Relaxed structures from a DFT study of these cases:
- the reaction La* + TMEDA(g) → La(TMEDA)* (TMEDA = tetramethylethylenediamine) at a top La atom (originally bonded to 8 Cl) on LaCl3(10-10)
- the reaction La(TMEDA)* + 3 Cl* → La vacancy + LaCl3(TMEDA)(g) (TMEDA = tetramethylethylenediamine) at a top La atom (originally bonded to 8 Cl) on LaCl3(10-10)
- the reaction La* + 3 Cl* → La vacancy + LaCl3(g) at a top La atom (originally bonded to 8 Cl) on LaCl3(10-10)
- the reaction La* + 3 Cl* + TMEDA(g) → La vacancy + LaCl3(TMEDA)(g) (TMEDA = tetramethylethylenediamine) at a top La atom (originally bonded to 8 Cl) on LaCl3(10-10)
- the etch reaction LaCl3(s) + TMEDA(g) → LaCl3(TMEDA)(g) (TMEDA = tetramethylethylenediamine) of bulk LaCl3 (P63/m)
- a top La atom (originally bonded to 8 Cl) carrying 1 TMEDA (TMEDA = tetramethylethylenediamine) on LaCl3(10-10)

They can include metastable forms and reference structures, such as a clean host or a free molecule. Learned potentials proposed many of the starting structures, and made any amorphous part.

A slab (C6Cl72H16La24N2), relaxed in r2SCAN+rVV10 with the first 24 atoms held:
120
Lattice="14.9225 0 0 7.4612 13.1115 0 0 0 32.5" pbc="T T F"
Cl 4.605 1.092 6.001
Cl 12.065 1.092 6
Cl 4.604 5.463 6
Cl 12.065 5.463 6
Cl 12.065 9.834 6
Cl 19.526 9.833 6.001
Cl 1.692 1.092 7.381
Cl 9.152 1.092 7.381
Cl 9.153 5.463 7.381
Cl 16.614 5.463 7.381
Cl 9.153 9.833 7.381
Cl 16.614 9.833 7.381
La 3.735 3.277 7.649
La 11.196 3.277 7.649
La 11.196 7.648 7.649
La 18.657 7.647 7.649
La 11.196 12.018 7.649
La 18.657 12.018 7.649
Cl 6.613 3.278 7.957
Cl 14.074 3.277 7.956
Cl 6.613 7.648 7.957
Cl 14.074 7.648 7.956
Cl 14.074 12.018 7.957
Cl 21.535 12.018 7.956
Cl 4.502 1.092 9.486
Cl 11.952 1.093 9.471
Cl 4.5 5.457 9.484
Cl 11.955 5.468 9.485
Cl 11.962 9.839 9.485
Cl 19.416 9.829 9.485
La 7.433 1.091 9.782
La 14.885 1.094 9.77
La 7.434 5.451 9.767
La 14.884 5.456 9.766
La 7.423 9.84 9.761
La 14.895 9.843 9.771
Cl 1.933 3.276 9.97
Cl 9.401 3.27 9.974
Cl 9.393 7.648 9.974
Cl 16.853 7.647 9.978
Cl 9.394 12.022 9.968
Cl 16.862 12.024 9.976
Cl 6.301 3.266 11.398
Cl 13.72 3.262 11.363
Cl 6.281 7.626 11.365
Cl 13.739 7.667 11.377
Cl 13.764 12.028 11.4
Cl 21.18 12.037 11.358
Cl 1.151 1.096 12.476
Cl 8.636 1.095 12.525
Cl 8.65 5.437 12.486
Cl 16.041 5.427 12.467
Cl 8.588 9.866 12.454
Cl 16.112 9.857 12.493
Cl 12.928 5.449 13.819
Cl 20.386 9.832 13.787
Cl 5.527 1.092 13.929
Cl 12.965 1.099 13.944
Cl 5.508 5.435 13.861
Cl 12.976 9.866 13.879
La 7.461 7.659 14.038
La 14.849 3.228 14.095
La 7.499 3.277 14.121
La 14.923 7.638 14.052
La 14.966 12.022 14.127
La 7.391 12.062 14.077
Cl 17.848 7.579 14.298
Cl 10.397 7.716 14.296
Cl 2.904 3.25 14.371
Cl 10.371 12.05 14.369
Cl 10.352 3.162 14.616
Cl 17.814 12.142 14.615
Cl 15.701 5.443 15.882
Cl 8.271 5.529 15.874
Cl 8.249 9.843 15.865
Cl 15.743 9.783 15.894
Cl 0.792 1.092 15.951
Cl 8.203 1.088 16.082
La 11.164 5.546 16.096
La 18.641 9.764 16.085
La 3.664 1.094 16.195
La 3.668 5.437 16.159
La 11.128 9.866 16.163
Cl 5.733 7.633 16.422
Cl 13.193 7.67 16.433
Cl 20.618 11.971 16.447
Cl 5.718 3.309 16.492
Cl 13.125 3.288 16.525
Cl 13.182 12.001 16.512
La 10.942 1.119 16.954
Cl 17.754 7.588 17.815
Cl 10.277 7.715 17.817
Cl 2.811 3.265 17.876
Cl 10.255 12.032 17.871
Cl 10.27 3.732 18.008
Cl 17.863 11.601 18.036
H 7.093 1.738 18.578
H 13.951 0.505 18.753
H 15.166 12.574 18.928
H 8.161 3.068 19.033
H 13.426 2.792 19.15
H 20.283 12.335 19.23
C 7.799 2.089 19.329
N 8.902 1.119 19.435
C 13.198 0.21 19.485
N 12.093 1.193 19.492
C 15.724 12.951 19.785
C 12.689 2.487 19.889
H 11.93 3.259 19.957
H 16.456 12.203 20.068
H 7.272 2.174 20.291
H 9.985 2.602 20.426
H 18.398 12.817 20.395
H 13.673 0.171 20.475
C 11.119 0.771 20.533
C 9.806 1.531 20.523
H 15.031 13.1 20.626
H 13.185 2.376 20.862
H 11.596 0.893 21.516
H 9.31 1.378 21.496

A slab (C6Cl72H16La24N2), relaxed in r2SCAN+rVV10 with the first 24 atoms held:
120
Lattice="14.9225 0 0 7.4612 13.1115 0 0 0 32.5" pbc="T T F"
Cl 4.605 1.092 6.001
Cl 12.065 1.092 6
Cl 4.604 5.463 6
Cl 12.065 5.463 6
Cl 12.065 9.834 6
Cl 19.526 9.833 6.001
Cl 1.692 1.092 7.381
Cl 9.152 1.092 7.381
Cl 9.153 5.463 7.381
Cl 16.614 5.463 7.381
Cl 9.153 9.833 7.381
Cl 16.614 9.833 7.381
La 3.735 3.277 7.649
La 11.196 3.277 7.649
La 11.196 7.648 7.649
La 18.657 7.647 7.649
La 11.196 12.018 7.649
La 18.657 12.018 7.649
Cl 6.613 3.278 7.957
Cl 14.074 3.277 7.956
Cl 6.613 7.648 7.957
Cl 14.074 7.648 7.956
Cl 14.074 12.018 7.957
Cl 21.535 12.018 7.956
Cl 4.504 1.099 9.488
Cl 11.949 1.092 9.473
Cl 4.505 5.455 9.485
Cl 11.953 5.467 9.478
Cl 11.958 9.843 9.489
Cl 19.418 9.819 9.49
La 7.441 1.103 9.78
La 14.874 1.103 9.762
La 7.445 5.449 9.781
La 14.877 5.456 9.771
La 7.424 9.827 9.76
La 14.892 9.837 9.766
Cl 1.924 3.279 9.973
Cl 9.413 3.278 9.971
Cl 9.402 7.64 9.975
Cl 16.849 7.636 9.975
Cl 9.384 12.031 9.971
Cl 16.864 12.022 9.974
Cl 6.328 3.278 11.408
Cl 13.683 3.273 11.381
Cl 6.316 7.598 11.384
Cl 13.723 7.653 11.373
Cl 21.163 12.03 11.35
Cl 13.775 12.05 11.38
Cl 8.613 9.851 12.431
Cl 1.096 1.132 12.468
Cl 8.692 1.126 12.516
Cl 8.696 5.417 12.535
Cl 16.005 5.424 12.479
Cl 16.109 9.825 12.459
Cl 20.415 9.766 13.773
Cl 12.98 9.894 13.818
Cl 5.56 1.125 13.9
Cl 5.56 5.418 13.919
Cl 12.903 5.482 13.929
Cl 12.895 1.072 13.968
La 7.416 12.036 14.012
La 14.803 3.259 14.122
La 7.516 7.644 14.084
La 14.89 7.642 14.06
La 14.98 12.017 14.075
La 7.546 3.272 14.158
Cl 17.84 7.532 14.291
Cl 10.416 7.741 14.348
Cl 10.381 12.111 14.293
Cl 2.891 3.273 14.36
Cl 17.882 12.016 14.479
Cl 10.34 3.237 14.901
Cl 8.251 9.91 15.808
Cl 0.767 1.082 15.908
Cl 15.679 5.444 15.908
Cl 15.749 9.794 15.851
Cl 8.322 0.967 15.957
Cl 8.321 5.548 16.006
La 18.624 9.692 16.069
La 11.143 9.96 16.123
La 3.677 1.115 16.158
La 3.667 5.42 16.177
La 11.252 5.719 16.378
Cl 20.648 11.856 16.393
Cl 13.072 3.23 16.526
Cl 5.76 3.26 16.528
Cl 5.74 7.626 16.451
Cl 13.216 7.83 16.472
Cl 13.198 12.05 16.474
La 11.247 0.891 16.637
H 8.341 2.903 17.729
Cl 17.73 7.563 17.811
Cl 10.175 8.038 17.82
Cl 10.246 12.12 17.836
Cl 2.803 3.259 17.858
Cl 17.803 11.596 17.968
H 9.874 3.748 18.099
H 7.994 0.642 18.537
C 9.115 3.063 18.474
H 14.482 1.804 18.597
N 9.746 1.783 18.839
H 21.767 12.581 18.766
Cl 11.864 5.304 18.91
N 12.714 0.8 19.156
H 13.228 2.873 19.223
C 8.674 0.901 19.345
C 13.691 1.897 19.339
H 20.257 11.801 19.28
H 8.665 3.54 19.355
C 20.909 12.659 19.429
H 11.25 2.967 19.691
H 16.551 13.096 19.75
C 10.705 2.055 19.939
H 8.117 1.424 20.133
C 11.66 0.914 20.188
H 18.589 13.074 20.223
H 14.135 1.827 20.341
H 21.268 12.662 20.467
H 10.141 2.268 20.857
H 12.135 1.056 21.17

A slab (C6Cl72H16La24N2), relaxed in r2SCAN+rVV10 with the first 24 atoms held:
120
Lattice="14.9225 0 0 7.4612 13.1115 0 0 0 32.5" pbc="T T F"
Cl 4.605 1.092 6.001
Cl 12.065 1.092 6
Cl 4.604 5.463 6
Cl 12.065 5.463 6
Cl 12.065 9.834 6
Cl 19.526 9.833 6.001
Cl 1.692 1.092 7.381
Cl 9.152 1.092 7.381
Cl 9.153 5.463 7.381
Cl 16.614 5.463 7.381
Cl 9.153 9.833 7.381
Cl 16.614 9.833 7.381
La 3.735 3.277 7.649
La 11.196 3.277 7.649
La 11.196 7.648 7.649
La 18.657 7.647 7.649
La 11.196 12.018 7.649
La 18.657 12.018 7.649
Cl 6.613 3.278 7.957
Cl 14.074 3.277 7.956
Cl 6.613 7.648 7.957
Cl 14.074 7.648 7.956
Cl 14.074 12.018 7.957
Cl 21.535 12.018 7.956
Cl 4.499 1.093 9.477
Cl 11.958 1.09 9.475
Cl 4.497 5.458 9.487
Cl 11.957 5.457 9.49
Cl 11.96 9.838 9.484
Cl 19.42 9.84 9.488
La 7.433 1.09 9.784
La 14.89 1.093 9.777
La 7.429 5.448 9.764
La 14.882 5.448 9.765
La 7.427 9.85 9.76
La 14.892 9.848 9.77
Cl 1.932 3.271 9.97
Cl 9.4 3.267 9.97
Cl 16.851 7.65 9.975
Cl 9.391 7.651 9.967
Cl 9.398 12.027 9.968
Cl 16.86 12.022 9.971
Cl 6.292 3.244 11.392
Cl 13.735 3.232 11.411
Cl 6.279 7.652 11.35
Cl 13.739 7.657 11.352
Cl 13.74 12.042 11.395
Cl 21.213 12.059 11.403
Cl 8.652 5.435 12.446
Cl 16.063 5.426 12.445
Cl 8.627 9.87 12.446
Cl 1.166 1.089 12.496
Cl 8.64 1.074 12.512
Cl 16.109 9.882 12.489
Cl 5.521 5.451 13.797
Cl 12.959 5.453 13.824
Cl 12.979 9.835 13.829
Cl 20.423 9.884 13.78
La 7.482 7.644 14
La 14.901 7.638 14.019
Cl 12.983 1.048 14.128
Cl 5.534 1.098 14.057
La 7.481 3.277 14.117
La 14.961 3.256 14.124
La 7.532 12.046 14.118
La 14.906 12.04 14.122
Cl 17.877 7.564 14.205
Cl 10.402 7.691 14.28
Cl 2.929 3.234 14.431
Cl 10.415 12.043 14.439
Cl 10.427 3.246 14.492
Cl 17.796 12.097 14.729
Cl 8.285 5.538 15.837
Cl 15.726 5.527 15.846
Cl 15.773 9.74 15.886
Cl 8.213 9.814 15.851
Cl 0.842 1.06 15.954
Cl 8.315 1.154 15.967
La 18.638 9.631 15.96
La 3.696 5.409 16.136
La 11.144 5.559 16.119
La 11.138 9.846 16.161
Cl 5.744 7.617 16.378
Cl 13.191 7.661 16.431
Cl 13.202 3.445 16.541
Cl 5.774 3.453 16.497
Cl 13.263 11.838 16.516
La 3.846 1.086 16.64
La 11.231 1.272 16.628
Cl 20.375 11.827 16.743
H 16.802 11.485 17.654
Cl 10.263 7.664 17.822
Cl 17.781 7.682 17.805
Cl 2.692 3.488 17.875
Cl 10.156 3.55 17.93
Cl 10.176 11.795 17.892
H 7.851 0.08 18.284
H 14.337 0.129 18.386
H 14.644 1.874 18.381
H 18.359 11.291 18.538
C 17.342 11.688 18.582
N 9.91 0.031 18.809
Cl 5.075 1.095 18.943
C 14.18 1.058 18.928
C 8.509 0.456 19.06
N 12.735 1.329 19.092
H 8.443 1.542 19.076
H 13.117 3.387 19.281
H 16.81 11.171 19.392
H 19.922 12.4 19.432
C 12.166 0.231 19.899
H 14.659 0.979 19.912
C 12.645 2.592 19.854
H 8.167 0.056 20.022
C 10.667 0.32 20.05
H 11.615 2.876 20.039
H 10.378 1.319 20.375
H 13.172 2.482 20.811
H 17.802 12.737 20.837
H 12.622 0.242 20.901

A molecule (C6Cl3H16LaN2), relaxed in r2SCAN+rVV10:
28
C6Cl3H16LaN2
La -2.096 0.026 0.637
Cl -3.777 -0.568 -1.328
Cl -1.998 2.595 1.272
Cl -2.399 -1.688 2.623
N 0.479 -0.129 1.403
C 0.926 -1.525 1.488
C 0.604 0.504 2.725
C 1.253 0.638 0.413
C 1.102 0.078 -0.986
N -0.305 0.04 -1.429
C -0.707 1.35 -1.973
C -0.479 -0.986 -2.468
H 0.406 -2.008 2.312
H 0.683 -2.071 0.576
H 2.011 -1.583 1.652
H 0.275 1.54 2.665
H 1.645 0.472 3.075
H -0.027 -0.029 3.436
H 2.321 0.643 0.682
H 0.903 1.673 0.458
H 1.708 0.671 -1.685
H 1.493 -0.939 -1.023
H -1.764 1.317 -2.243
H -0.561 2.134 -1.229
H -0.122 1.596 -2.869
H -1.511 -0.979 -2.81
H 0.192 -0.799 -3.318
H -0.254 -1.97 -2.055
